Relaxed point defects in K2SrCu2Ge2Se6 (C2)

Each is one defect in a periodic cell, named by the atoms that it adds and removes. Nearby atoms may have rearranged, and its site needn't be the most stable one. Unless it was free, the lattice is the bulk crystal's, which may come from another functional.

One Ge vacancy (Cu8Ge7K8Se24Sr4, charge +2), loosely relaxed in r2SCAN:
51
Lattice="0 -12.0879 0 5.9088 -6.044 -8.7153 8.0919 -6.044 8.7349" pbc="T T T"
Sr 5.946 -14.048 -8.648
Cu 5.809 -10.234 -7.374
Se 5.788 -6.246 -7.248
Se 7.191 -16.399 -6.855
Se 6.959 -8.264 -6.816
Se 7.13 -12.052 -6.65
K 4.646 -16.256 -4.417
K 8.053 -14.366 -4.388
K 8.104 -10.03 -4.307
K 4.703 -8.359 -4.283
Se 9.096 -12.273 -2.207
Se 9.291 -20.175 -1.97
Se 9.255 -16.372 -1.963
Se 5.812 -14.271 -1.993
Se 2.358 -8.1 -1.98
Se 5.733 -6.17 -1.985
Se 5.705 -10.341 -1.88
Se 2.318 -4.202 -1.914
Se 2.061 -12.059 -1.806
Cu 10.036 -10.255 -1.509
Cu 6.937 -16.289 -1.445
Cu 3.415 -10.143 -1.364
Ge 6.909 -12.299 -1.273
Ge 10.476 -18.245 -1.181
Ge 3.485 -6.144 -1.217
Se 12.383 -22.399 -1.133
Sr 10.277 -14.222 -0.089
Sr 3.562 -14.153 0.049
Sr 6.952 -8.231 0.085
Cu 10.642 -9.732 0.808
Ge 7.128 -12.214 1.169
Ge 3.461 -6.115 1.232
Ge 10.447 -18.2 1.271
Cu 3.547 -10.21 1.335
Cu 6.986 -16.254 1.45
Se 8.559 -10.386 1.794
Se 11.597 -16.223 1.935
Se 8.077 -14.218 2.019
Se 4.91 -12.079 2.027
Se 4.472 -8.139 2.009
Se 4.678 -4.242 1.994
Se 11.649 -20.09 2.091
Se 8.202 -18.205 2.051
K 9.272 -16.133 4.399
K 5.77 -14.32 4.443
K 5.827 -10.01 4.378
K 9.306 -8.235 4.413
Se 6.813 -12.145 6.726
Se 6.968 -8.179 6.958
Cu 8.11 -10.258 7.345
Ge 7.928 -6.165 7.665

One Ge vacancy (Cu8Ge7K8Se24Sr4, charge -2), relaxed in r2SCAN:
51
Lattice="0 -12.0879 0 5.9088 -6.044 -8.7153 8.0919 -6.044 8.7349" pbc="T T T"
Cu 5.929 -10.161 -7.377
Se 7.036 -16.473 -7.065
Se 6.846 -8.041 -7.07
Se 7.148 -12.143 -6.755
K 4.756 -16.27 -4.59
K 4.621 -8.047 -4.633
K 8.11 -14.36 -4.5
K 8.087 -9.893 -4.502
Se 9.211 -12.125 -2.12
Se 9.415 -20.266 -1.962
Se 9.304 -16.363 -2.011
Se 5.867 -14.197 -2.001
Se 5.772 -10.292 -1.98
Se 2.461 -8.143 -2.01
Se 5.785 -6.126 -2.04
Se 2.32 -4.263 -1.973
Se 2.108 -12.109 -1.564
Cu 6.988 -16.223 -1.532
Cu 3.466 -10.227 -1.359
Cu 10.566 -10.228 -1.446
Ge 6.992 -12.211 -1.261
Ge 3.527 -6.165 -1.257
Ge 10.5 -18.271 -1.228
Sr 10.522 -14.195 -0.094
Sr 6.999 -8.196 -0.016
Sr 3.474 -14.201 0.068
Ge 10.466 -18.25 1.235
Ge 7 -12.219 1.23
Ge 3.503 -6.189 1.208
Cu 10.497 -10.215 1.316
Cu 3.44 -10.238 1.402
Cu 7.007 -16.226 1.462
Se 11.89 -12.075 1.522
Se 11.684 -16.353 1.944
Se 4.587 -8.191 1.933
Se 11.528 -20.234 1.978
Se 8.206 -18.209 2.012
Se 8.129 -14.207 1.965
Se 8.202 -10.293 1.96
Se 4.699 -4.28 1.987
Se 4.786 -12.134 2.096
K 5.912 -14.371 4.487
K 5.901 -9.922 4.479
K 9.264 -16.295 4.571
K 9.365 -8.064 4.588
Se 6.855 -12.14 6.741
Se 6.97 -16.472 7.03
Se 7.14 -8.037 7.025
Cu 8.076 -10.148 7.339
Sr 8.091 -14.259 8.715
Ge 8.093 -6.134 8.704

One Ge vacancy (Cu8Ge7K8Se24Sr4, charge -4), loosely relaxed in r2SCAN:
51
Lattice="0 -12.0879 0 5.9088 -6.044 -8.7153 8.0919 -6.044 8.7349" pbc="T T T"
Cu 5.988 -10.287 -7.297
Se 6.859 -8.189 -6.87
Se 7.205 -16.391 -6.83
Se 7.162 -12.273 -6.765
K 4.823 -16.234 -4.592
K 4.585 -8.038 -4.605
K 8.135 -9.988 -4.512
K 8.18 -14.353 -4.444
Se 9.236 -12.144 -2.074
Se 9.329 -20.174 -2.024
Se 5.851 -14.211 -1.958
Se 5.887 -10.272 -1.998
Se 2.474 -8.159 -1.975
Se 5.786 -6.121 -2.03
Se 2.295 -4.274 -1.956
Se 9.322 -16.294 -1.901
Se 2.265 -12.085 -1.907
Cu 6.992 -16.225 -1.485
Cu 3.575 -10.216 -1.463
Cu 10.472 -10.135 -1.53
Ge 10.492 -18.256 -1.204
Ge 7.008 -12.233 -1.246
Ge 3.523 -6.162 -1.247
Sr 3.278 -14.079 0.029
Sr 10.697 -14.101 -0.024
Sr 0.002 -8.443 0
Sr 7.008 -8.196 -0.024
Ge 10.464 -18.248 1.25
Ge 6.972 -12.242 1.234
Ge 3.516 -6.164 1.211
Cu 10.367 -10.227 1.424
Cu 6.992 -16.234 1.455
Cu 3.566 -10.069 1.502
Se 11.749 -12.043 1.787
Se 11.494 -20.263 1.94
Se 8.138 -14.22 1.937
Se 4.667 -4.188 1.89
Se 8.192 -18.217 2.003
Se 11.719 -16.379 1.953
Se 8.078 -10.273 1.985
Se 4.725 -8.052 2.016
Se 4.747 -12.132 2.053
K 5.85 -14.331 4.433
K 9.227 -16.237 4.516
K 5.841 -10.033 4.493
K 9.37 -8.089 4.536
Se 6.854 -16.378 6.775
Se 6.854 -12.232 6.795
Se 7.084 -8.15 6.799
Cu 8.034 -10.216 7.296
Ge 8.084 -6.15 8.567

One Ge vacancy (Cu8Ge7K8Se24Sr4, charge +1, atomic moments summing to 0.7 μB), loosely relaxed in r2SCAN:
51
Lattice="0 -12.0879 0 5.9088 -6.044 -8.7153 8.0919 -6.044 8.7349" pbc="T T T"
Cu 5.618 -10.746 -7.38
Se 6.323 -6.342 -7.202
Se 6.823 -8.78 -7
Se 7.218 -12.271 -6.635
K 4.54 -16.273 -4.456
K 8.262 -10.074 -4.46
K 8.09 -14.506 -4.449
K 4.832 -8.504 -4.289
Se 8.924 -12.228 -2.233
Se 9.321 -20.206 -2.058
Se 2.36 -8.036 -2.101
Se 5.733 -6.149 -2.06
Se 9.236 -16.385 -1.989
Se 1.888 -11.975 -2.001
Se 5.717 -14.286 -1.908
Se 2.322 -4.155 -1.893
Se 5.355 -10.398 -1.609
Cu 6.93 -16.263 -1.459
Cu 9.992 -10.299 -1.483
Ge 3.486 -6.124 -1.256
Ge 10.442 -18.266 -1.195
Ge 6.766 -12.276 -1.214
Se 12.331 -22.493 -1.014
Cu 2.917 -10.085 -0.865
Sr 10.24 -14.157 -0.172
Sr 6.969 -8.25 -0.014
Sr 3.337 -13.869 0.086
Cu 10.703 -9.771 0.821
Ge 7.135 -12.225 1.215
Ge 3.555 -6.076 1.205
Ge 10.353 -18.224 1.255
Cu 6.974 -16.228 1.441
Se 1.744 -10.025 1.353
Cu 4.065 -9.969 1.46
Se 8.59 -10.387 1.772
Se 4.654 -4.074 1.839
Se 11.498 -16.247 1.878
Se 8.114 -18.227 2.013
Se 8.136 -14.228 2.003
Se 11.614 -20.072 2.085
Se 4.984 -12.029 2.197
Se 4.816 -7.85 2.179
K 9.251 -16.094 4.336
K 5.856 -14.285 4.444
K 9.211 -8.196 4.428
K 5.886 -9.938 4.47
Se 6.796 -12.083 6.767
Se 6.948 -8.185 7.027
Cu 8.132 -10.212 7.488
Ge 7.938 -6.228 7.856
Sr 8.085 -14.057 8.695

One Ge vacancy (Cu8Ge7K8Se24Sr4, charge -1, atomic moments summing to 0.8 μB), relaxed in r2SCAN:
51
Lattice="0 -12.0879 0 5.9088 -6.044 -8.7153 8.0919 -6.044 8.7349" pbc="T T T"
Cu 5.879 -10.136 -7.401
Se 6.855 -8.037 -7.101
Se 7.051 -16.53 -7.029
Se 7.125 -12.102 -6.776
K 4.738 -16.267 -4.571
K 4.615 -8.05 -4.61
K 8.095 -14.33 -4.495
K 8.091 -9.891 -4.481
Se 9.196 -12.111 -2.126
Se 9.305 -16.373 -2.019
Se 5.883 -14.2 -2.008
Se 5.755 -10.295 -1.979
Se 2.444 -8.143 -2.004
Se 5.787 -6.134 -2.041
Se 2.362 -4.253 -1.986
Se 9.45 -20.276 -1.941
Cu 6.991 -16.231 -1.531
Se 2.091 -12.109 -1.539
Cu 10.578 -10.251 -1.44
Ge 6.978 -12.206 -1.261
Cu 3.456 -10.221 -1.342
Ge 3.534 -6.172 -1.263
Ge 10.51 -18.258 -1.215
Sr 10.459 -14.189 -0.085
Sr 6.997 -8.201 -0.015
Sr 3.539 -14.2 0.06
Ge 10.458 -18.251 1.241
Ge 7.018 -12.208 1.225
Ge 3.487 -6.172 1.194
Cu 10.525 -10.21 1.298
Cu 3.431 -10.261 1.401
Cu 7.007 -16.235 1.465
Se 11.904 -12.088 1.509
Se 4.545 -8.194 1.911
Se 11.542 -20.226 1.977
Se 8.202 -18.221 2.012
Se 11.652 -16.341 1.961
Se 8.109 -14.205 1.972
Se 8.231 -10.294 1.952
Se 4.7 -4.292 1.997
Se 4.803 -12.122 2.099
K 9.269 -16.287 4.548
K 5.911 -14.347 4.476
K 5.894 -9.91 4.453
K 9.369 -8.065 4.57
Se 6.872 -12.102 6.755
Se 6.96 -16.523 6.993
Se 7.142 -8.052 7.065
Cu 8.14 -10.14 7.368
Sr 8.086 -14.283 8.715
Ge 8.081 -6.153 8.696

One Ge vacancy (Cu8Ge7K8Se24Sr4, charge -3, atomic moments summing to 0.7 μB), relaxed in r2SCAN:
51
Lattice="0 -12.0879 0 5.9088 -6.044 -8.7153 8.0919 -6.044 8.7349" pbc="T T T"
Cu 5.949 -10.205 -7.345
Se 7.105 -16.42 -6.954
Se 6.864 -8.11 -6.949
Se 7.154 -12.197 -6.771
K 4.76 -16.259 -4.589
K 4.606 -8.052 -4.62
K 8.121 -14.374 -4.496
K 8.113 -9.951 -4.513
Se 9.218 -12.138 -2.104
Se 9.362 -20.225 -1.99
Se 9.312 -16.33 -1.974
Se 5.851 -14.206 -1.987
Se 5.848 -10.276 -1.995
Se 2.476 -8.148 -1.995
Se 5.787 -6.124 -2.042
Se 2.299 -4.27 -1.965
Se 2.196 -12.069 -1.687
Cu 6.991 -16.222 -1.532
Cu 10.51 -10.185 -1.458
Cu 3.55 -10.204 -1.385
Ge 6.999 -12.227 -1.261
Ge 3.528 -6.157 -1.257
Ge 10.488 -18.267 -1.227
Sr 10.612 -14.154 -0.084
Sr 7 -8.189 -0.018
Sr 3.386 -14.156 0.054
Ge 10.462 -18.247 1.233
Ge 6.994 -12.231 1.226
Ge 3.509 -6.179 1.203
Cu 3.498 -10.193 1.435
Cu 10.447 -10.207 1.354
Cu 7.003 -16.227 1.473
Se 11.807 -12.065 1.655
Se 11.695 -16.362 1.941
Se 8.14 -14.212 1.947
Se 4.688 -4.245 1.947
Se 11.518 -20.237 1.96
Se 8.201 -18.212 2.013
Se 8.149 -10.282 1.962
Se 4.637 -8.141 1.957
Se 4.778 -12.149 2.082
K 5.882 -14.369 4.471
K 5.886 -9.958 4.48
K 9.243 -16.267 4.562
K 9.391 -8.057 4.578
Se 6.842 -12.196 6.75
Se 6.9 -16.414 6.924
Se 7.124 -8.111 6.906
Cu 8.045 -10.201 7.318
Sr 8.09 -14.347 8.712
Ge 8.09 -6.121 8.705

One Se vacancy (Cu8Ge8K8Se23Sr4, charge +2), loosely relaxed in r2SCAN:
51
Lattice="0 -12.0879 0 5.9088 -6.044 -8.7153 8.0919 -6.044 8.7349" pbc="T T T"
Ge 5.632 -6.599 -7.687
Cu 5.95 -10.359 -7.252
Se 6.968 -8.231 -6.753
Se 7.199 -12.261 -6.662
K 4.543 -16.09 -4.252
K 8.298 -14.259 -4.293
K 8.202 -10.115 -4.316
K 4.705 -8.279 -4.298
Se 9.406 -20.229 -1.966
Se 5.901 -14.14 -1.998
Se 2.27 -12.19 -2.008
Se 9.251 -12.119 -1.956
Se 2.321 -8.095 -1.996
Se 5.725 -6.093 -2.028
Se 9.218 -16.356 -1.927
Se 2.268 -4.233 -1.845
Cu 3.344 -10.155 -1.589
Se 5.731 -10.231 -1.632
Cu 6.906 -16.212 -1.411
Cu 10.469 -10.165 -1.366
Ge 10.458 -18.239 -1.21
Ge 3.493 -6.168 -1.218
Ge 7.015 -12.223 -1.148
Sr 10.349 -14.267 0.026
Sr 3.579 -14.217 0.051
Sr 7.101 -7.982 0.074
Cu 4.707 -10.157 0.588
Ge 10.516 -18.268 1.25
Ge 3.537 -6.209 1.217
Ge 7.014 -12.254 1.291
Cu 10.466 -10.202 1.39
Cu 7.001 -16.259 1.452
Se 11.734 -16.358 1.946
Se 4.572 -8.204 1.945
Se 11.6 -20.281 1.976
Se 11.696 -12.164 2.048
Se 4.754 -12.069 2.013
Se 8.191 -10.308 1.963
Se 4.697 -4.288 1.981
Se 8.302 -18.152 2.112
Se 8.075 -14.225 2.052
K 9.309 -16.077 4.374
K 5.747 -14.241 4.354
K 5.777 -9.976 4.368
K 9.235 -8.277 4.395
Se 6.767 -12.062 6.635
Se 6.875 -16.271 6.844
Se 6.973 -8.131 6.955
Ge 8.118 -18.17 7.401
Cu 8.053 -10.212 7.354
Sr 7.988 -13.969 8.619

One Se vacancy (Cu8Ge8K8Se23Sr4, charge -2), loosely relaxed in r2SCAN:
51
Lattice="0 -12.0879 0 5.9088 -6.044 -8.7153 8.0919 -6.044 8.7349" pbc="T T T"
Se 5.089 -9.356 -7.476
Ge 6.055 -6.56 -7.26
Se 7.107 -16.244 -6.841
Se 7.31 -12.287 -6.641
K 4.789 -16.056 -4.51
K 4.545 -8.244 -4.455
K 8.092 -10.072 -4.377
K 8.284 -14.399 -4.35
Se 5.728 -6.136 -2.089
Se 9.388 -20.187 -2.021
Se 2.152 -12.183 -2.002
Se 9.206 -12.165 -2.01
Se 2.366 -8.182 -1.956
Se 9.26 -16.306 -1.884
Se 5.804 -14.208 -1.936
Se 5.749 -10.315 -1.926
Se 2.142 -4.347 -1.619
Cu 6.938 -16.253 -1.478
Cu 3.418 -10.254 -1.441
Cu 10.398 -10.168 -1.415
Ge 6.962 -12.239 -1.219
Ge 3.528 -6.243 -1.18
Ge 10.412 -18.221 -0.969
Sr 10.66 -14.185 0.022
Sr 3.364 -14.118 0.032
Sr 7.081 -8.165 -0.036
Sr 13.912 -20.226 0.098
Cu 0.946 -4.608 0.428
Ge 7.005 -12.281 1.239
Ge 3.618 -6.305 1.278
Cu 10.507 -10.13 1.446
Ge 10.446 -17.904 1.546
Cu 3.499 -10.219 1.517
Cu 6.926 -16.266 1.556
Se 8.178 -10.339 1.941
Se 11.484 -20.126 1.987
Se 8.13 -14.267 1.952
Se 4.74 -12.212 2.044
Se 11.737 -12.079 2.031
Se 4.763 -8.242 1.994
Se 4.591 -4.222 1.954
Se 8.042 -18.285 2.063
K 9.068 -16.279 4.449
K 5.849 -14.251 4.448
K 5.77 -10.18 4.417
K 9.298 -8.304 4.389
Se 6.827 -7.892 6.389
Se 6.728 -12.094 6.822
Se 6.836 -16.28 6.901
Cu 7.326 -9.885 7.562
Ge 7.979 -6.186 7.671

One Se vacancy (Cu8Ge8K8Se23Sr4, charge +1, atomic moments summing to 0.6 μB), loosely relaxed in r2SCAN:
51
Lattice="0 -12.0879 0 5.9088 -6.044 -8.7153 8.0919 -6.044 8.7349" pbc="T T T"
Ge 5.913 -6.112 -7.375
Cu 5.909 -10.295 -7.292
Se 6.942 -8.191 -6.768
Se 7.165 -12.226 -6.717
K 8.187 -10.062 -4.367
K 4.547 -16.101 -4.27
K 8.251 -14.254 -4.309
K 4.685 -8.268 -4.336
Se 9.394 -20.219 -1.972
Se 5.877 -14.166 -1.98
Se 2.212 -12.201 -1.968
Se 9.227 -12.109 -1.991
Se 2.321 -8.106 -2.009
Se 5.722 -6.11 -2.035
Se 9.247 -16.322 -1.892
Se 2.252 -4.242 -1.868
Se 5.716 -10.252 -1.642
Cu 3.32 -10.181 -1.584
Cu 6.921 -16.231 -1.43
Cu 10.474 -10.165 -1.38
Ge 10.464 -18.238 -1.212
Ge 7.006 -12.243 -1.16
Ge 3.479 -6.168 -1.236
Sr 13.892 -20.162 -0.082
Sr 10.511 -14.185 0.021
Sr 3.503 -14.211 0.054
Sr 7.073 -8.003 0.062
Cu 4.69 -10.195 0.579
Ge 10.498 -18.261 1.245
Ge 3.517 -6.221 1.199
Ge 7.048 -12.269 1.277
Cu 7 -16.265 1.433
Cu 10.503 -10.229 1.454
Se 8.192 -10.293 1.933
Se 4.526 -8.24 1.93
Se 11.587 -20.261 1.981
Se 11.702 -16.354 1.966
Se 8.124 -14.248 2
Se 4.79 -12.112 2.005
Se 4.696 -4.303 1.955
Se 8.276 -18.175 2.092
Se 11.718 -12.148 2.086
K 9.271 -16.143 4.408
K 5.794 -14.288 4.356
K 5.786 -10.03 4.36
K 9.256 -8.248 4.394
Se 6.793 -12.111 6.683
Se 6.87 -16.34 6.815
Se 6.979 -8.143 6.798
Cu 8.025 -10.187 7.357
Ge 8.062 -6.163 7.58

One Se vacancy (Cu8Ge8K8Se23Sr4, charge -1, atomic moments summing to 0.7 μB), loosely relaxed in r2SCAN:
51
Lattice="0 -12.0879 0 5.9088 -6.044 -8.7153 8.0919 -6.044 8.7349" pbc="T T T"
Se 5.356 -9.122 -7.421
Ge 5.818 -6.473 -7.411
Se 7.094 -16.395 -6.778
Se 7.289 -12.332 -6.657
K 4.726 -16.065 -4.466
K 8.092 -10.094 -4.378
K 4.519 -8.187 -4.4
K 8.304 -14.401 -4.336
Se 5.728 -6.139 -2.076
Se 9.415 -20.18 -2.017
Se 5.854 -14.206 -1.983
Se 2.14 -12.207 -1.974
Se 9.229 -12.171 -1.98
Se 9.265 -16.331 -1.904
Se 5.747 -10.321 -1.922
Se 2.353 -8.204 -1.93
Se 2.179 -4.361 -1.642
Cu 6.946 -16.262 -1.47
Cu 3.414 -10.272 -1.433
Cu 10.396 -10.162 -1.42
Ge 6.978 -12.235 -1.22
Ge 3.53 -6.269 -1.169
Ge 10.418 -18.223 -0.962
Sr 10.619 -14.262 0.022
Sr 3.482 -14.176 -0.011
Sr 7.091 -8.159 -0.029
Sr 13.915 -20.298 0.116
Cu 1.014 -4.611 0.434
Ge 6.994 -12.28 1.234
Ge 3.614 -6.331 1.284
Cu 10.421 -10.041 1.432
Ge 10.467 -17.885 1.523
Cu 6.928 -16.282 1.544
Cu 3.467 -10.246 1.488
Se 8.113 -14.271 1.943
Se 11.495 -20.099 2.003
Se 4.728 -12.231 2.03
Se 11.603 -12.038 1.987
Se 8.122 -10.328 1.971
Se 4.736 -8.289 1.981
Se 4.597 -4.263 1.972
Se 8.092 -18.271 2.071
K 9.113 -16.261 4.429
K 5.869 -14.203 4.439
K 5.769 -10.226 4.435
K 9.279 -8.306 4.39
Se 6.792 -7.905 6.392
Se 6.826 -16.249 6.83
Se 6.774 -12.049 6.933
Cu 7.384 -9.831 7.634
Ge 7.938 -6.151 7.555

One interstitial Sr atom (Cu8Ge8K8Se24Sr5, charge +2), loosely relaxed in r2SCAN:
53
Lattice="0 -12.0879 0 5.9088 -6.044 -8.7153 8.0919 -6.044 8.7349" pbc="T T T"
Ge 5.778 -6.148 -7.388
Cu 5.911 -10.186 -7.291
Se 7.17 -12.138 -6.854
Se 7.003 -16.319 -6.555
Se 6.938 -8.115 -6.583
Sr 8.165 -18.267 -4.363
K 4.479 -15.959 -4.353
K 8.177 -14.019 -4.358
K 8.18 -10.308 -4.359
K 4.487 -8.38 -4.395
Se 9.345 -16.322 -2.166
Se 5.772 -6.122 -2.182
Se 9.413 -20.202 -2.147
Se 5.737 -10.326 -1.952
Se 2.352 -8.125 -1.996
Se 5.88 -14.227 -1.904
Se 2.231 -12.113 -1.856
Se 9.175 -12.136 -1.861
Se 2.29 -4.223 -1.944
Cu 7.027 -16.265 -1.586
Cu 10.443 -10.191 -1.438
Cu 3.446 -10.13 -1.383
Ge 10.569 -18.238 -1.33
Ge 3.489 -6.159 -1.315
Ge 6.902 -12.219 -1.142
Sr 6.981 -8.187 -0.074
Sr 10.443 -14.221 0.007
Sr 3.465 -14.241 0.071
Ge 10.453 -18.259 1.121
Ge 3.534 -6.176 1.14
Ge 6.95 -12.206 1.313
Cu 6.988 -16.182 1.373
Cu 10.435 -10.251 1.372
Cu 3.412 -10.227 1.573
Se 11.493 -20.269 1.822
Se 8.206 -18.157 1.855
Se 11.677 -16.381 1.879
Se 8.143 -10.267 1.941
Se 4.554 -8.189 1.887
Se 8.082 -14.176 1.981
Se 4.703 -4.289 1.953
Se 11.63 -12.173 2.092
Se 4.663 -12.172 2.175
K 5.96 -9.926 4.348
K 9.265 -16.203 4.363
K 5.965 -14.419 4.379
K 9.259 -8.121 4.36
Se 6.898 -12.175 6.635
Se 6.861 -16.37 6.847
Se 7.028 -8.17 6.894
Cu 8.083 -10.241 7.332
Ge 8.074 -6.167 7.609
Sr 8.087 -14.216 8.731

One interstitial Cu atom (Cu9Ge8K8Se24Sr4, charge +1), relaxed in r2SCAN:
53
Lattice="0 -12.0879 0 5.9088 -6.044 -8.7153 8.0919 -6.044 8.7349" pbc="T T T"
Ge 5.888 -6.14 -7.543
Cu 5.905 -10.129 -7.298
Se 7.108 -16.248 -6.87
Se 7.122 -12.1 -6.745
Se 6.986 -8.085 -6.742
K 4.698 -16.054 -4.353
K 8.212 -10.012 -4.351
K 4.682 -8.189 -4.364
K 8.169 -14.192 -4.337
Se 2.249 -12.224 -2.073
Se 5.891 -14.156 -1.952
Se 9.256 -12.113 -1.98
Se 5.755 -6.082 -2.02
Se 2.293 -4.221 -1.982
Se 9.435 -20.209 -1.938
Se 9.278 -16.298 -1.933
Se 5.851 -10.265 -1.945
Se 2.355 -8.141 -1.85
Cu 3.542 -10.34 -1.603
Cu 6.97 -16.201 -1.431
Cu 10.502 -10.168 -1.389
Ge 10.481 -18.202 -1.205
Ge 7.011 -12.202 -1.196
Ge 3.521 -6.088 -1.229
Sr 13.726 -20.129 0.006
Sr 3.495 -14.214 0.012
Sr 10.517 -14.176 0.01
Sr 7.025 -8.129 0
Cu 2.785 -8.906 0.302
Ge 3.468 -6.092 1.22
Ge 10.459 -18.196 1.253
Ge 7.052 -12.242 1.257
Cu 7.001 -16.205 1.435
Cu 10.484 -10.14 1.42
Cu 3.51 -10.645 1.705
Se 4.482 -8.208 1.861
Se 8.205 -18.163 2.02
Se 11.688 -16.299 1.978
Se 8.155 -14.208 1.979
Se 11.75 -12.073 2.001
Se 8.174 -10.285 1.963
Se 4.702 -4.239 1.994
Se 11.507 -20.179 2.057
Se 4.854 -12.389 2.179
K 9.204 -8.247 4.349
K 9.308 -16.143 4.372
K 5.754 -10.043 4.363
K 5.909 -14.357 4.46
Se 6.81 -12.064 6.687
Se 6.906 -16.332 6.792
Se 6.978 -8.127 6.753
Cu 8.082 -10.147 7.301
Ge 8.1 -18.256 7.47

One interstitial Cu atom (Cu9Ge8K8Se24Sr4, charge -1), relaxed in r2SCAN:
53
Lattice="0 -12.0879 0 5.9088 -6.044 -8.7153 8.0919 -6.044 8.7349" pbc="T T T"
Ge 5.739 -6.24 -7.436
Cu 5.811 -10.22 -7.269
Se 6.923 -8.191 -6.82
Se 7.232 -12.003 -6.655
Se 6.854 -16.471 -6.523
K 8.252 -14.256 -4.564
K 8.376 -9.993 -4.403
K 4.545 -16.225 -4.307
K 4.721 -8.29 -4.281
Se 9.354 -16.39 -2.053
Se 9.514 -12.265 -2.142
Se 2.318 -7.84 -2.072
Se 6.016 -14.228 -2.045
Se 6.045 -10.431 -1.99
Se 5.717 -6.109 -2.03
Se 2.289 -4.143 -2.007
Se 9.465 -20.255 -1.945
Se 2.295 -11.894 -1.766
Cu 7.041 -16.298 -1.606
Cu 10.544 -10.229 -1.469
Ge 7.278 -12.345 -1.335
Ge 10.534 -18.257 -1.199
Ge 3.508 -6.005 -0.983
Cu 2.998 -9.746 -0.872
Sr 10.621 -14.357 -0.077
Sr 3.489 -14.233 -0.087
Sr 6.977 -8.062 -0.045
Cu 5.012 -10.789 0.069
Sr 0.184 -8.024 0.155
Ge 7.215 -12.269 1.133
Se 4.201 -8.751 1.164
Ge 10.45 -18.282 1.259
Cu 3.093 -10.835 1.494
Cu 10.516 -10.205 1.457
Cu 7.089 -16.13 1.649
Ge 3.819 -6.044 1.592
Se 4.909 -12.398 1.924
Se 8.198 -10.239 1.878
Se 11.604 -20.255 1.955
Se 11.622 -16.378 2.044
Se 4.793 -15.838 2.029
Se 8.354 -14.149 2.02
Se 11.579 -12.258 2.009
Se 8.193 -18.189 2.07
K 5.771 -10.007 4.149
K 9.439 -8.081 4.424
K 9.321 -16.084 4.486
K 6.034 -14.165 4.487
Se 7.061 -7.998 6.635
Se 6.895 -12.057 6.831
Se 6.969 -16.183 6.926
Cu 8.079 -10.048 7.299
Ge 8.091 -18.151 7.581

One interstitial Cu atom (Cu9Ge8K8Se24Sr4, charge -3), relaxed in r2SCAN:
53
Lattice="0 -12.0879 0 5.9088 -6.044 -8.7153 8.0919 -6.044 8.7349" pbc="T T T"
Sr 5.929 -14.505 -8.564
Ge 6.226 -17.965 -7.423
Cu 5.97 -10.084 -7.074
Se 7.177 -12.088 -6.704
Se 7.107 -8.084 -6.598
Se 6.953 -16 -5.991
K 8.374 -10.114 -4.338
K 4.753 -8.217 -4.309
K 4.503 -16.009 -4.139
K 8.392 -14.025 -4.084
Se 1.957 -12.511 -2.3
Se 9.398 -20.235 -1.983
Se 6.046 -10.351 -2.026
Se 5.727 -6.13 -1.951
Se 2.137 -4.377 -1.996
Se 5.967 -14.195 -1.856
Se 9.299 -16.374 -1.847
Se 9.326 -12.132 -1.762
Se 2.524 -8.301 -1.756
Cu 6.979 -16.273 -1.356
Cu 10.57 -10.144 -1.392
Ge 10.515 -18.301 -1.204
Ge 3.474 -6.18 -1.176
Ge 7.067 -12.252 -0.872
Cu 4.028 -9.918 -0.846
Cu 2.08 -11.315 -0.256
Sr 3.355 -14.265 -0.141
Sr 10.882 -14.167 -0.054
Sr 7.026 -8.26 0.026
Se 4.148 -11.568 0.968
Ge 10.526 -18.284 1.242
Ge 3.522 -6.013 1.268
Cu 7.141 -16.217 1.45
Cu 10.622 -10.251 1.462
Cu 3 -9.571 1.5
Ge 6.952 -12.433 1.652
Se 8.501 -14.352 1.921
Se 8.286 -10.369 1.868
Se 4.789 -4.071 1.862
Se 11.611 -20.231 2.023
Se 8.261 -18.249 1.986
Se 11.745 -16.373 1.997
Se 11.966 -12.104 2.06
Se 4.646 -7.916 2.073
K 5.345 -10.586 3.992
K 9.111 -8.425 4.169
K 6.016 -14.442 4.35
K 9.382 -16.221 4.418
Se 6.603 -8.487 6.048
Se 6.931 -16.443 6.726
Se 6.852 -12.409 6.757
Cu 7.866 -10.296 6.831
Ge 7.786 -6.619 7.411

One interstitial Cu atom (Cu9Ge8K8Se24Sr4, charge -2, atomic moments summing to 0.7 μB), loosely relaxed in r2SCAN:
53
Lattice="0 -12.0879 0 5.9088 -6.044 -8.7153 8.0919 -6.044 8.7349" pbc="T T T"
Ge 5.888 -6.22 -7.537
Cu 5.908 -10.295 -7.187
Se 6.993 -8.265 -6.769
Se 7.238 -12.154 -6.692
Se 6.944 -15.946 -6.55
K 8.39 -10.157 -4.37
K 4.716 -16.117 -4.251
K 4.798 -8.337 -4.294
K 8.286 -14.123 -4.166
Se 6.032 -10.436 -2.09
Se 9.309 -20.205 -2.025
Se 2.261 -4.347 -1.988
Se 9.304 -16.347 -1.897
Se 5.951 -14.208 -1.906
Se 1.908 -12.23 -1.93
Se 5.804 -6.165 -1.943
Se 9.331 -12.188 -1.826
Se 2.592 -8.287 -1.774
Cu 6.991 -16.264 -1.393
Cu 10.426 -10.125 -1.428
Ge 10.464 -18.295 -1.24
Ge 3.561 -6.187 -1.177
Ge 7.087 -12.292 -0.907
Cu 4.027 -9.996 -0.884
Sr 3.434 -14.172 -0.114
Sr 10.745 -14.229 0.008
Sr 6.958 -8.385 0.052
Cu 2.004 -11.082 0.192
Se 4.293 -11.484 1.048
Ge 10.489 -18.356 1.216
Ge 3.578 -5.982 1.269
Cu 7.146 -16.307 1.465
Cu 10.563 -10.289 1.513
Cu 3.255 -9.387 1.525
Ge 6.942 -12.478 1.638
Se 4.802 -4.015 1.833
Se 11.632 -20.297 1.949
Se 8.242 -18.352 1.991
Se 11.709 -16.466 1.973
Se 8.477 -14.439 1.966
Se 8.252 -10.392 1.968
Se 11.782 -12.217 2.207
Se 4.768 -7.759 2.247
K 5.526 -10.443 4.026
K 5.963 -14.402 4.305
K 9.277 -8.366 4.29
K 9.376 -16.244 4.421
Se 6.761 -8.402 6.272
Se 6.779 -12.266 6.6
Se 6.814 -16.349 6.767
Cu 8.005 -10.273 7.008
Ge 7.679 -6.433 7.416
Sr 8.078 -14.16 8.688
